Relaxed structures from a DFT study of Co on Ir's site at the 1/2⟨110⟩ 60° dislocation in Ir (Fm-3m)

They can include metastable forms and reference structures, such as a clean host or a free molecule. Learned potentials proposed many of the starting structures, and made any amorphous part.

The defect in the dipole's cell (CoIr629, net moment 1.2 μB), relaxed in PBEsol with the first 429 atoms held:
630
Lattice="41.2196 0 -0.6772 1.2199 26.5685 0.7014 0 0 8.1259" pbc="T T T"
Ir 34.02 0.874 -0.262
Ir 29.19 1.041 -0.292
Ir 24.336 1.26 -0.314
Ir 38.848 0.854 -0.192
Ir 35.643 3.057 -0.193
Ir 30.854 3.17 -0.224
Ir 26.027 3.374 -0.24
Ir 32.51 5.323 -0.163
Ir 27.737 5.492 -0.171
Ir 22.82 5.698 -0.175
Ir 40.429 3.069 -0.131
Ir 37.247 5.254 -0.142
Ir 34.148 7.5 -0.118
Ir 38.822 7.468 -0.115
Ir 29.502 7.641 -0.119
Ir 24.94 7.872 -0.109
Ir 20.484 8.04 -0.073
Ir 35.735 9.694 -0.085
Ir 40.367 9.702 -0.11
Ir 31.114 9.81 -0.072
Ir 26.536 10.019 -0.053
Ir 37.292 11.902 -0.063
Ir 38.824 14.131 -0.053
Ir 40.341 16.377 -0.074
Ir 41.806 18.627 -0.056
Ir 16.011 7.983 0.024
Ir 32.693 11.983 -0.032
Ir 28.119 12.183 -0.007
Ir 34.266 14.157 0.003
Ir 29.71 14.351 0.036
Ir 35.823 16.353 0.028
Ir 31.289 16.51 0.081
Ir 37.31 18.581 0.092
Ir 32.864 18.65 0.14
Ir 28.342 18.902 0.157
Ir 35.217 20.875 0.216
Ir 30.177 21.048 0.21
Ir 11.497 7.925 0.259
Ir 40.238 20.882 0.269
Ir 36.831 23.016 0.337
Ir 31.897 23.159 0.285
Ir 27.056 23.379 0.269
Ir 28.732 25.497 0.338
Ir 8.376 9.992 0.387
Ir 5.27 12.09 0.448
Ir 6.76 14.384 0.36
Ir 3.665 16.476 0.445
Ir 38.463 25.213 0.425
Ir 33.594 25.281 0.363
Ir 2.274 7.549 0.544
Ir 6.922 7.704 0.468
Ir 3.773 9.811 0.503
Ir 2.172 14.21 0.516
Ir 41.779 23.073 0.463
Ir 2.463 0.949 0.604
Ir 3.997 3.19 0.607
Ir 0.762 5.301 0.563
Ir 5.506 5.436 0.586
Ir 0.671 11.952 0.553
Ir 7.292 1.122 0.678
Ir 8.803 3.365 0.669
Ir 10.305 5.602 0.677
Ir 13.699 3.519 0.879
Ir 21.9 1.357 1.022
Ir 18.641 3.585 1.041
Ir 36.431 0.846 1.119
Ir 31.609 0.943 1.074
Ir 26.766 1.15 1.052
Ir 33.252 3.097 1.143
Ir 28.447 3.265 1.122
Ir 23.597 3.489 1.104
Ir 15.245 5.711 1.092
Ir 38.034 3.048 1.187
Ir 34.88 5.274 1.2
Ir 39.614 5.263 1.228
Ir 30.131 5.398 1.186
Ir 25.317 5.599 1.183
Ir 20.22 5.746 1.175
Ir 36.484 7.469 1.239
Ir 41.159 7.496 1.235
Ir 31.819 7.558 1.235
Ir 27.206 7.746 1.238
Ir 18.258 8.008 1.315
Ir 22.705 7.995 1.259
Ir 33.421 9.737 1.276
Ir 38.051 9.682 1.26
Ir 28.818 9.905 1.289
Ir 24.265 10.141 1.319
Ir 34.992 11.925 1.309
Ir 39.591 11.913 1.266
Ir 30.401 12.073 1.334
Ir 36.546 14.123 1.334
Ir 41.104 14.159 1.255
Ir 38.084 16.353 1.338
Ir 3.972 20.985 1.343
Ir 2.131 25.277 1.271
Ir 25.842 12.299 1.363
Ir 31.987 14.239 1.375
Ir 27.432 14.466 1.405
Ir 33.558 16.403 1.414
Ir 39.549 18.618 1.397
Ir 5.482 23.209 1.39
Ir 6.988 25.452 1.382
Ir 13.752 7.978 1.495
Ir 29.015 16.632 1.451
Ir 35.088 18.574 1.476
Ir 30.62 18.785 1.506
Ir 32.638 20.94 1.566
Ir 37.769 20.859 1.583
Ir 27.77 21.151 1.564
Ir 29.471 23.274 1.63
Ir 9.222 7.81 1.74
Ir 10.664 10.097 1.656
Ir 7.565 12.187 1.735
Ir 5.95 16.577 1.71
Ir 39.316 23.04 1.737
Ir 34.341 23.053 1.656
Ir 36.027 25.218 1.743
Ir 31.159 25.386 1.703
Ir 26.309 25.604 1.682
Ir 6.079 9.893 1.807
Ir 4.466 14.286 1.794
Ir 40.907 25.24 1.843
Ir 0.049 0.886 1.904
Ir 1.602 3.119 1.934
Ir 3.131 5.362 1.928
Ir 4.603 7.618 1.871
Ir 1.461 9.747 1.895
Ir 2.972 12.011 1.86
Ir 1.386 16.41 1.887
Ir 2.84 18.652 1.851
Ir 4.875 1.031 1.997
Ir 6.399 3.274 1.99
Ir 7.892 5.521 1.958
Ir 11.224 3.461 2.081
Ir 16.165 3.555 2.34
Ir 12.782 5.647 2.277
Ir 34.02 0.874 2.447
Ir 29.19 1.041 2.416
Ir 24.336 1.26 2.395
Ir 21.138 3.581 2.435
Ir 1.477 20.935 2.418
Ir 38.848 0.854 2.517
Ir 35.643 3.057 2.515
Ir 30.854 3.17 2.485
Ir 26.027 3.374 2.469
Ir 32.51 5.323 2.546
Ir 27.737 5.492 2.538
Ir 17.706 5.741 2.507
Ir 22.82 5.698 2.534
Ir 40.429 3.069 2.577
Ir 37.247 5.254 2.567
Ir 34.148 7.5 2.59
Ir 38.822 7.468 2.594
Ir 29.502 7.641 2.589
Ir 24.94 7.872 2.6
Ir 20.484 8.04 2.636
Ir 35.735 9.694 2.624
Ir 40.367 9.702 2.598
Ir 31.114 9.81 2.636
Ir 37.292 11.902 2.645
Ir 40.341 16.377 2.635
Ir 16.011 7.983 2.732
Ir 26.536 10.019 2.656
Ir 32.693 11.983 2.677
Ir 28.119 12.183 2.702
Ir 38.824 14.131 2.655
Ir 34.266 14.157 2.712
Ir 29.71 14.351 2.745
Ir 35.823 16.353 2.737
Ir 41.806 18.627 2.653
Ir 3.046 23.114 2.665
Ir 4.559 25.355 2.693
Ir 31.289 16.51 2.79
Ir 37.31 18.581 2.8
Ir 32.864 18.65 2.849
Ir 28.342 18.902 2.866
Ir 35.217 20.875 2.925
Ir 30.177 21.048 2.919
Ir 11.497 7.925 2.968
Ir 40.238 20.882 2.977
Ir 36.831 23.016 3.045
Ir 31.897 23.159 2.993
Ir 27.056 23.379 2.977
Ir 28.732 25.497 3.046
Ir 8.376 9.992 3.096
Ir 6.76 14.384 3.069
Ir 5.106 18.754 3.079
Ir 38.463 25.213 3.134
Ir 33.594 25.281 3.072
Ir 6.922 7.704 3.177
Ir 3.773 9.811 3.212
Ir 5.27 12.09 3.156
Ir 2.172 14.21 3.225
Ir 3.665 16.476 3.154
Ir 41.779 23.073 3.171
Ir 2.463 0.949 3.312
Ir 3.997 3.19 3.316
Ir 0.762 5.301 3.272
Ir 5.506 5.436 3.295
Ir 2.274 7.549 3.253
Ir 0.671 11.952 3.262
Ir 7.292 1.122 3.386
Ir 8.803 3.365 3.377
Ir 10.305 5.602 3.386
Ir 13.699 3.519 3.587
Ir 21.9 1.357 3.731
Ir 18.641 3.585 3.749
Ir 36.431 0.846 3.828
Ir 31.609 0.943 3.783
Ir 26.766 1.15 3.761
Ir 28.447 3.265 3.831
Ir 23.597 3.489 3.813
Ir 15.245 5.711 3.801
Ir 38.034 3.048 3.895
Ir 33.252 3.097 3.852
Ir 34.88 5.274 3.908
Ir 39.614 5.263 3.937
Ir 30.131 5.398 3.894
Ir 25.317 5.599 3.892
Ir 20.22 5.746 3.883
Ir 36.484 7.469 3.947
Ir 41.159 7.496 3.944
Ir 31.819 7.558 3.943
Ir 27.206 7.746 3.947
Ir 18.258 8.008 4.023
Ir 22.705 7.995 3.968
Ir 33.421 9.737 3.985
Ir 38.051 9.682 3.968
Ir 28.818 9.905 3.998
Ir 24.265 10.141 4.028
Ir 34.992 11.925 4.018
Ir 39.591 11.913 3.974
Ir 30.401 12.073 4.043
Ir 36.546 14.123 4.043
Ir 41.104 14.159 3.963
Ir 38.084 16.353 4.047
Ir 2.131 25.277 3.98
Ir 25.842 12.299 4.071
Ir 31.987 14.239 4.084
Ir 27.432 14.466 4.114
Ir 33.558 16.403 4.122
Ir 39.549 18.618 4.106
Ir 3.972 20.985 4.051
Ir 5.482 23.209 4.098
Ir 6.988 25.452 4.091
Ir 13.752 7.978 4.203
Ir 29.015 16.632 4.16
Ir 35.088 18.574 4.184
Ir 30.62 18.785 4.215
Ir 32.638 20.94 4.275
Ir 37.769 20.859 4.292
Ir 27.77 21.151 4.273
Ir 29.471 23.274 4.339
Ir 9.222 7.81 4.449
Ir 10.664 10.097 4.365
Ir 7.565 12.187 4.444
Ir 5.95 16.577 4.419
Ir 39.316 23.04 4.446
Ir 34.341 23.053 4.365
Ir 31.159 25.386 4.411
Ir 26.309 25.604 4.39
Ir 6.079 9.893 4.516
Ir 4.466 14.286 4.503
Ir 36.027 25.218 4.452
Ir 0.049 0.886 4.613
Ir 1.602 3.119 4.642
Ir 3.131 5.362 4.637
Ir 4.603 7.618 4.579
Ir 1.461 9.747 4.604
Ir 2.972 12.011 4.569
Ir 1.386 16.41 4.595
Ir 2.84 18.652 4.56
Ir 40.907 25.24 4.552
Ir 4.875 1.031 4.705
Ir 6.399 3.274 4.699
Ir 7.892 5.521 4.667
Ir 11.224 3.461 4.79
Ir 16.165 3.555 5.048
Ir 12.782 5.647 4.985
Ir 29.19 1.041 5.125
Ir 24.336 1.26 5.103
Ir 21.138 3.581 5.144
Ir 1.477 20.935 5.127
Ir 34.02 0.874 5.156
Ir 38.848 0.854 5.226
Ir 35.643 3.057 5.224
Ir 30.854 3.17 5.194
Ir 26.027 3.374 5.178
Ir 27.737 5.492 5.246
Ir 17.706 5.741 5.216
Ir 22.82 5.698 5.243
Ir 40.429 3.069 5.286
Ir 32.51 5.323 5.254
Ir 37.247 5.254 5.275
Ir 34.148 7.5 5.299
Ir 38.822 7.468 5.302
Ir 29.502 7.641 5.298
Ir 24.94 7.872 5.308
Ir 20.484 8.04 5.344
Ir 35.735 9.694 5.333
Ir 40.367 9.702 5.307
Ir 31.114 9.81 5.345
Ir 40.341 16.377 5.343
Ir 16.011 7.983 5.441
Ir 26.536 10.019 5.365
Ir 37.292 11.902 5.354
Ir 32.693 11.983 5.385
Ir 28.119 12.183 5.411
Ir 38.824 14.131 5.364
Ir 34.266 14.157 5.42
Ir 35.823 16.353 5.446
Ir 41.806 18.627 5.361
Ir 3.046 23.114 5.374
Ir 4.559 25.355 5.402
Ir 29.71 14.351 5.454
Ir 31.289 16.51 5.499
Ir 37.31 18.581 5.509
Ir 32.864 18.65 5.557
Ir 28.342 18.902 5.574
Ir 35.217 20.875 5.634
Ir 30.177 21.048 5.628
Ir 11.497 7.925 5.676
Ir 40.238 20.882 5.686
Ir 31.897 23.159 5.702
Ir 27.056 23.379 5.686
Ir 8.376 9.992 5.804
Ir 6.76 14.384 5.778
Ir 5.106 18.754 5.788
Ir 36.831 23.016 5.754
Ir 38.463 25.213 5.842
Ir 33.594 25.281 5.78
Ir 28.732 25.497 5.755
Ir 6.922 7.704 5.885
Ir 3.773 9.811 5.921
Ir 5.27 12.09 5.865
Ir 2.172 14.21 5.933
Ir 3.665 16.476 5.862
Ir 41.779 23.073 5.88
Ir 2.463 0.949 6.021
Ir 3.997 3.19 6.024
Ir 0.762 5.301 5.981
Ir 5.506 5.436 6.003
Ir 2.274 7.549 5.961
Ir 0.671 11.952 5.971
Ir 7.292 1.122 6.095
Ir 8.803 3.365 6.086
Ir 10.305 5.602 6.094
Ir 13.699 3.519 6.296
Ir 21.9 1.357 6.439
Ir 36.431 0.846 6.537
Ir 31.609 0.943 6.492
Ir 26.766 1.15 6.47
Ir 28.447 3.265 6.539
Ir 23.597 3.489 6.521
Ir 18.641 3.585 6.458
Ir 15.245 5.711 6.509
Ir 38.034 3.048 6.604
Ir 33.252 3.097 6.561
Ir 34.88 5.274 6.617
Ir 39.614 5.263 6.645
Ir 30.131 5.398 6.603
Ir 25.317 5.599 6.6
Ir 20.22 5.746 6.592
Ir 36.484 7.469 6.656
Ir 41.159 7.496 6.652
Ir 31.819 7.558 6.652
Ir 27.206 7.746 6.655
Ir 18.258 8.008 6.732
Ir 22.705 7.995 6.677
Ir 33.421 9.737 6.694
Ir 38.051 9.682 6.677
Ir 28.818 9.905 6.707
Ir 24.265 10.141 6.737
Ir 34.992 11.925 6.726
Ir 39.591 11.913 6.683
Ir 41.104 14.159 6.672
Ir 2.131 25.277 6.689
Ir 30.401 12.073 6.752
Ir 25.842 12.299 6.78
Ir 36.546 14.123 6.752
Ir 31.987 14.239 6.792
Ir 27.432 14.466 6.823
Ir 33.558 16.403 6.831
Ir 38.084 16.353 6.755
Ir 39.549 18.618 6.814
Ir 3.972 20.985 6.76
Ir 5.482 23.209 6.807
Ir 6.988 25.452 6.799
Ir 13.752 7.978 6.912
Ir 29.015 16.632 6.869
Ir 35.088 18.574 6.893
Ir 30.62 18.785 6.923
Ir 32.638 20.94 6.983
Ir 37.769 20.859 7.001
Ir 27.77 21.151 6.981
Ir 29.471 23.274 7.048
Ir 10.664 10.097 7.074
Ir 5.95 16.577 7.128
Ir 34.341 23.053 7.074
Ir 31.159 25.386 7.12
Ir 26.309 25.604 7.099
Ir 9.222 7.81 7.158
Ir 6.079 9.893 7.224
Ir 7.565 12.187 7.153
Ir 4.466 14.286 7.211
Ir 39.316 23.04 7.155
Ir 36.027 25.218 7.16
Ir 0.049 0.886 7.322
Ir 3.131 5.362 7.346
Ir 4.603 7.618 7.288
Ir 1.461 9.747 7.313
Ir 2.972 12.011 7.277
Ir 1.386 16.41 7.304
Ir 2.84 18.652 7.269
Ir 40.907 25.24 7.261
Ir 4.875 1.031 7.414
Ir 1.602 3.119 7.351
Ir 6.399 3.274 7.407
Ir 7.892 5.521 7.376
Ir 11.224 3.461 7.498
Ir 12.782 5.647 7.694
Ir 16.165 3.555 7.757
Ir 1.477 20.935 7.836
Ir 21.138 3.581 7.852
Ir 17.706 5.741 7.925
Ir 3.046 23.114 8.083
Ir 4.559 25.355 8.11
Ir 5.106 18.754 8.497
Ir 21.997 10.231 -0.01
Ir 23.563 12.404 0.024
Ir 17.475 10.249 0.074
Ir 19.001 12.497 0.07
Ir 25.145 14.571 0.064
Ir 15.953 14.688 0.139
Ir 20.549 14.699 0.09
Ir 26.726 16.742 0.108
Ir 22.114 16.891 0.12
Ir 12.946 10.179 0.213
Ir 14.444 12.435 0.158
Ir 11.352 14.572 0.23
Ir 23.702 19.075 0.16
Ir 25.379 21.24 0.206
Ir 9.859 12.288 0.304
Ir 23.892 25.695 0.314
Ir 12.147 1.301 0.776
Ir 17.028 1.385 0.949
Ir 19.732 10.262 1.379
Ir 21.283 12.472 1.397
Ir 22.849 14.652 1.43
Ir 15.216 10.221 1.49
Ir 16.725 12.469 1.462
Ir 13.653 14.64 1.533
Ir 18.248 14.714 1.469
Ir 24.425 16.828 1.468
Ir 15.175 16.898 1.517
Ir 19.797 16.926 1.482
Ir 12.048 19.036 1.54
Ir 26.034 19.002 1.514
Ir 16.707 19.132 1.525
Ir 21.373 19.123 1.516
Ir 8.791 21.142 1.481
Ir 13.544 21.282 1.505
Ir 18.267 21.347 1.535
Ir 10.293 23.387 1.457
Ir 15.084 23.514 1.52
Ir 11.822 25.627 1.454
Ir 12.154 12.374 1.579
Ir 9.054 14.485 1.645
Ir 10.548 16.769 1.584
Ir 7.401 18.869 1.625
Ir 23.005 21.307 1.555
Ir 24.651 23.468 1.613
Ir 19.865 23.555 1.579
Ir 16.653 25.741 1.566
Ir 21.482 25.749 1.647
Ir 9.72 1.217 2.071
Ir 14.584 1.352 2.224
Ir 19.468 1.396 2.348
Ir 21.997 10.232 2.698
Ir 23.563 12.405 2.733
Ir 17.474 10.247 2.783
Ir 19.004 12.487 2.778
Ir 25.145 14.571 2.772
Ir 15.953 14.687 2.849
Ir 20.548 14.699 2.8
Ir 26.726 16.742 2.816
Ir 22.114 16.892 2.829
Ir 6.398 21.055 2.808
Ir 11.171 21.219 2.849
Ir 7.89 23.301 2.781
Ir 12.691 23.461 2.838
Ir 9.408 25.544 2.772
Ir 12.945 10.18 2.922
Ir 14.444 12.433 2.867
Ir 11.352 14.572 2.938
Ir 12.861 16.842 2.897
Ir 17.479 16.942 2.86
Ir 9.714 18.96 2.922
Ir 14.395 19.094 2.885
Ir 19.021 19.142 2.877
Ir 23.712 19.075 2.868
Ir 25.381 21.241 2.915
Ir 15.915 21.311 2.885
Ir 20.634 21.342 2.901
Ir 17.473 23.55 2.906
Ir 14.234 25.698 2.857
Ir 9.86 12.288 3.013
Ir 8.245 16.68 2.994
Ir 22.256 23.529 2.954
Ir 23.891 25.694 3.022
Ir 19.069 25.761 2.97
Ir 12.147 1.302 3.485
Ir 17.028 1.385 3.657
Ir 19.733 10.261 4.088
Ir 21.283 12.472 4.106
Ir 22.849 14.652 4.139
Ir 15.216 10.221 4.199
Ir 16.725 12.472 4.17
Ir 13.655 14.643 4.241
Ir 18.248 14.711 4.174
Ir 24.425 16.829 4.177
Ir 15.181 16.908 4.221
Ir 19.795 16.928 4.191
Ir 12.044 19.035 4.244
Ir 26.035 19.002 4.223
Co 16.706 19.13 4.219
Ir 21.376 19.124 4.221
Ir 8.793 21.141 4.191
Ir 13.547 21.28 4.213
Ir 18.259 21.336 4.239
Ir 10.294 23.387 4.165
Ir 15.085 23.518 4.224
Ir 11.822 25.628 4.163
Ir 12.156 12.378 4.288
Ir 10.549 16.77 4.292
Ir 7.4 18.869 4.334
Ir 23.003 21.306 4.263
Ir 24.651 23.468 4.322
Ir 19.862 23.551 4.287
Ir 16.652 25.74 4.273
Ir 9.054 14.484 4.354
Ir 21.478 25.744 4.355
Ir 9.72 1.217 4.78
Ir 14.583 1.353 4.934
Ir 19.468 1.396 5.056
Ir 21.997 10.232 5.407
Ir 23.563 12.405 5.442
Ir 17.474 10.248 5.492
Ir 19.003 12.488 5.487
Ir 25.145 14.572 5.481
Ir 20.547 14.699 5.508
Ir 26.726 16.742 5.525
Ir 17.479 16.944 5.543
Ir 22.114 16.892 5.537
Ir 6.397 21.055 5.517
Ir 7.889 23.301 5.49
Ir 12.691 23.461 5.547
Ir 9.408 25.544 5.481
Ir 12.946 10.18 5.629
Ir 14.444 12.434 5.576
Ir 11.352 14.571 5.648
Ir 15.953 14.687 5.555
Ir 12.86 16.842 5.603
Ir 9.714 18.96 5.632
Ir 14.394 19.094 5.567
Ir 19.022 19.142 5.559
Ir 23.712 19.075 5.577
Ir 11.171 21.219 5.557
Ir 25.38 21.241 5.624
Ir 15.913 21.313 5.568
Ir 20.635 21.342 5.606
Ir 17.474 23.55 5.612
Ir 14.235 25.698 5.567
Ir 9.859 12.288 5.721
Ir 8.245 16.681 5.702
Ir 22.257 23.529 5.663
Ir 23.892 25.695 5.731
Ir 19.069 25.761 5.679
Ir 12.147 1.302 6.193
Ir 17.028 1.385 6.365
Ir 19.732 10.262 6.798
Ir 21.282 12.472 6.816
Ir 22.849 14.652 6.847
Ir 15.216 10.221 6.907
Ir 16.725 12.47 6.879
Ir 13.653 14.64 6.949
Ir 18.248 14.715 6.879
Ir 24.425 16.829 6.886
Ir 15.175 16.899 6.925
Ir 19.797 16.927 6.899
Ir 12.047 19.036 6.948
Ir 26.034 19.002 6.932
Ir 16.707 19.132 6.913
Ir 21.373 19.123 6.924
Ir 8.791 21.142 6.899
Ir 13.544 21.282 6.923
Ir 18.267 21.347 6.943
Ir 10.293 23.387 6.873
Ir 15.085 23.514 6.928
Ir 11.821 25.628 6.872
Ir 12.153 12.373 6.997
Ir 10.548 16.769 7
Ir 7.402 18.869 7.044
Ir 23.005 21.307 6.972
Ir 24.651 23.468 7.031
Ir 19.865 23.555 6.995
Ir 16.652 25.741 6.982
Ir 9.055 14.485 7.062
Ir 21.481 25.748 7.064
Ir 9.72 1.217 7.489
Ir 14.584 1.351 7.641
Ir 19.468 1.396 7.765
Ir 6.397 21.055 8.225
Ir 7.889 23.301 8.198
Ir 9.408 25.544 8.19
Ir 12.86 16.842 8.313
Ir 17.486 16.926 8.265
Ir 9.724 18.961 8.34
Ir 14.376 19.097 8.289
Ir 19.04 19.14 8.281
Ir 11.169 21.22 8.265
Ir 15.904 21.328 8.289
Ir 20.634 21.342 8.316
Ir 12.689 23.462 8.254
Ir 17.474 23.55 8.322
Ir 14.24 25.689 8.276
Ir 8.245 16.681 8.411
Ir 22.256 23.529 8.371
Ir 19.069 25.76 8.387

The defect in the perfect supercell (CoIr242, net moment 1.2 μB), relaxed in PBEsol with the first 39 atoms held:
243
Lattice="21.1117 0 1.3543 11.7287 19.9043 1.3543 0 0 8.1259" pbc="T T T"
Ir 7.037 6.635 1.354
Ir 8.601 8.846 1.354
Ir 7.819 4.423 2.709
Ir 9.383 6.635 2.709
Ir 6.255 8.846 2.709
Ir 10.947 8.846 2.709
Ir 17.202 11.058 2.709
Ir 21.894 11.058 2.709
Ir 18.766 13.27 2.709
Ir 20.33 15.481 2.709
Ir 7.037 6.635 4.063
Ir 8.601 8.846 4.063
Ir 19.548 11.058 4.063
Ir 24.239 11.058 4.063
Ir 21.112 13.27 4.063
Ir 7.819 4.423 5.417
Ir 9.383 6.635 5.417
Ir 6.255 8.846 5.417
Ir 10.947 8.846 5.417
Ir 17.202 11.058 5.417
Ir 21.894 11.058 5.417
Ir 18.766 13.27 5.417
Ir 20.33 15.481 5.417
Ir 7.037 6.635 6.772
Ir 8.601 8.846 6.772
Ir 19.548 11.058 6.772
Ir 24.239 11.058 6.772
Ir 21.112 13.27 6.772
Ir 7.819 4.423 8.126
Ir 9.383 6.635 8.126
Ir 6.255 8.846 8.126
Ir 10.947 8.846 8.126
Ir 17.202 11.058 8.126
Ir 21.894 11.058 8.126
Ir 18.766 13.27 8.126
Ir 20.33 15.481 8.126
Ir 19.548 11.058 9.48
Ir 24.239 11.058 9.48
Ir 21.112 13.27 9.48
Ir 16.441 0 1.342
Ir 17.991 2.191 1.343
Ir 2.337 0 1.35
Ir 7.035 0 1.355
Ir 11.731 0 1.355
Ir 3.908 2.212 1.354
Ir 8.601 2.211 1.355
Ir 13.296 2.21 1.354
Ir 5.473 4.423 1.354
Ir 10.166 4.423 1.355
Ir 14.859 4.421 1.354
Ir 11.729 6.634 1.355
Ir 16.421 6.633 1.354
Ir 13.293 8.846 1.354
Ir 10.165 11.059 1.355
Ir 14.856 11.059 1.355
Ir 11.728 13.271 1.354
Ir 13.29 15.484 1.354
Ir 4.68 0 2.709
Ir 9.384 0 2.709
Ir 14.084 0 2.705
Ir 18.766 0 2.693
Ir 1.56 2.209 2.709
Ir 6.253 2.211 2.709
Ir 10.948 2.211 2.709
Ir 15.644 2.208 2.709
Ir 20.325 2.205 2.704
Ir 3.126 4.422 2.709
Ir 12.512 4.422 2.708
Ir 17.205 4.415 2.705
Ir 21.891 4.42 2.708
Ir 4.691 6.634 2.709
Ir 14.075 6.633 2.709
Ir 18.767 6.633 2.708
Ir 23.457 6.633 2.709
Ir 15.639 8.845 2.709
Ir 20.329 8.846 2.708
Ir 25.021 8.846 2.708
Ir 7.819 11.058 2.709
Ir 12.51 11.06 2.709
Ir 26.585 11.059 2.708
Ir 9.382 13.271 2.708
Ir 14.073 13.271 2.709
Ir 23.459 13.27 2.708
Ir 28.15 13.27 2.709
Ir 10.944 15.489 2.704
Ir 15.637 15.482 2.708
Ir 25.022 15.482 2.709
Ir 29.714 15.485 2.708
Ir 12.505 17.696 2.709
Ir 17.2 17.693 2.709
Ir 21.894 17.693 2.709
Ir 26.589 17.695 2.707
Ir 31.269 17.713 2.696
Ir 2.337 0 4.067
Ir 7.036 0 4.063
Ir 11.74 0 4.063
Ir 16.425 0.002 4.063
Ir 3.908 2.212 4.063
Ir 8.601 2.211 4.063
Ir 13.295 2.211 4.063
Ir 17.983 2.207 4.063
Ir 5.473 4.423 4.063
Ir 10.165 4.423 4.063
Ir 14.857 4.421 4.063
Ir 19.547 4.419 4.063
Ir 11.729 6.635 4.063
Ir 16.424 6.624 4.063
Ir 21.111 6.633 4.063
Ir 13.293 8.847 4.063
Ir 17.984 8.844 4.063
Ir 22.675 8.846 4.063
Ir 10.165 11.06 4.063
Ir 14.856 11.058 4.063
Ir 11.724 13.281 4.063
Ir 16.42 13.27 4.063
Ir 25.804 13.27 4.064
Ir 13.292 15.483 4.063
Ir 17.983 15.481 4.063
Ir 22.676 15.482 4.063
Ir 27.369 15.484 4.062
Ir 14.854 17.693 4.063
Ir 19.547 17.693 4.063
Ir 24.241 17.692 4.063
Ir 28.936 17.7 4.059
Ir 4.689 0 5.417
Ir 9.385 0 5.417
Ir 14.083 0 5.422
Ir 18.765 0 5.433
Ir 1.56 2.209 5.419
Ir 6.254 2.212 5.417
Ir 10.949 2.211 5.417
Ir 15.644 2.208 5.417
Ir 20.325 2.205 5.421
Ir 3.127 4.422 5.417
Ir 12.512 4.422 5.418
Ir 17.205 4.415 5.422
Ir 21.891 4.42 5.418
Ir 4.69 6.634 5.418
Ir 14.076 6.633 5.417
Ir 18.767 6.633 5.418
Ir 23.457 6.634 5.417
Ir 15.639 8.844 5.417
Ir 20.33 8.846 5.417
Ir 25.021 8.846 5.417
Ir 7.819 11.059 5.418
Ir 12.51 11.06 5.417
Ir 26.585 11.058 5.418
Ir 9.382 13.271 5.418
Ir 14.073 13.271 5.417
Ir 23.458 13.27 5.417
Ir 28.15 13.271 5.417
Ir 10.944 15.489 5.421
Ir 15.637 15.482 5.418
Ir 25.023 15.482 5.418
Ir 29.714 15.486 5.418
Ir 12.505 17.697 5.417
Ir 17.201 17.693 5.417
Ir 21.896 17.693 5.417
Ir 26.589 17.695 5.417
Ir 31.277 17.698 5.417
Ir 32.836 19.902 5.418
Ir 2.34 0.001 6.772
Ir 7.036 0 6.772
Ir 11.73 0 6.771
Ir 16.442 -0.001 6.784
Ir 21.09 0 6.784
Ir 3.906 2.211 6.772
Ir 8.602 2.211 6.772
Ir 13.296 2.21 6.772
Ir 17.991 2.191 6.784
Ir 5.473 4.423 6.771
Ir 10.165 4.422 6.771
Ir 14.859 4.421 6.772
Ir 19.546 4.419 6.773
Ir 11.73 6.634 6.771
Ir 16.421 6.633 6.771
Ir 21.111 6.634 6.771
Ir 13.293 8.846 6.771
Ir 17.984 8.846 6.771
Ir 22.675 8.845 6.772
Ir 10.165 11.059 6.772
Ir 14.856 11.058 6.772
Ir 11.728 13.271 6.772
Ir 16.42 13.27 6.771
Ir 25.804 13.271 6.771
Ir 13.29 15.484 6.772
Ir 17.983 15.482 6.771
Ir 22.676 15.481 6.772
Ir 27.369 15.484 6.772
Ir 14.853 17.694 6.772
Ir 19.548 17.693 6.771
Ir 24.241 17.692 6.772
Ir 28.936 17.7 6.776
Ir 4.69 0 8.126
Ir 9.384 0 8.126
Ir 14.08 -0.001 8.126
Co 18.766 0 8.126
Ir 1.56 2.209 8.124
Ir 6.255 2.212 8.126
Ir 10.949 2.211 8.126
Ir 15.646 2.206 8.125
Ir 20.317 2.193 8.126
Ir 3.127 4.422 8.126
Ir 12.512 4.422 8.126
Ir 17.205 4.418 8.126
Ir 21.889 4.416 8.126
Ir 4.69 6.634 8.126
Ir 14.075 6.634 8.126
Ir 18.766 6.632 8.126
Ir 23.453 6.629 8.126
Ir 15.639 8.845 8.126
Ir 20.329 8.846 8.126
Ir 25.021 8.846 8.126
Ir 7.819 11.059 8.126
Ir 12.51 11.059 8.126
Ir 26.586 11.059 8.126
Ir 9.383 13.273 8.126
Ir 14.074 13.27 8.126
Ir 23.459 13.27 8.126
Ir 28.149 13.27 8.126
Ir 10.944 15.486 8.126
Ir 15.637 15.482 8.126
Ir 25.022 15.482 8.126
Ir 29.714 15.486 8.128
Ir 12.502 17.698 8.126
Ir 17.2 17.693 8.126
Ir 21.894 17.693 8.126
Ir 26.589 17.695 8.128
Ir 31.269 17.713 8.138
Ir 21.09 0 9.468
Ir 19.547 4.419 9.479
Ir 21.111 6.634 9.48
Ir 17.984 8.845 9.48
Ir 22.675 8.845 9.48
Ir 16.42 13.27 9.481
Ir 25.807 13.275 9.48
Ir 17.984 15.482 9.48
Ir 22.676 15.481 9.48
Ir 27.372 15.488 9.48
Ir 14.853 17.694 9.48
Ir 19.547 17.693 9.48
Ir 24.242 17.693 9.48
Ir 28.944 17.711 9.481
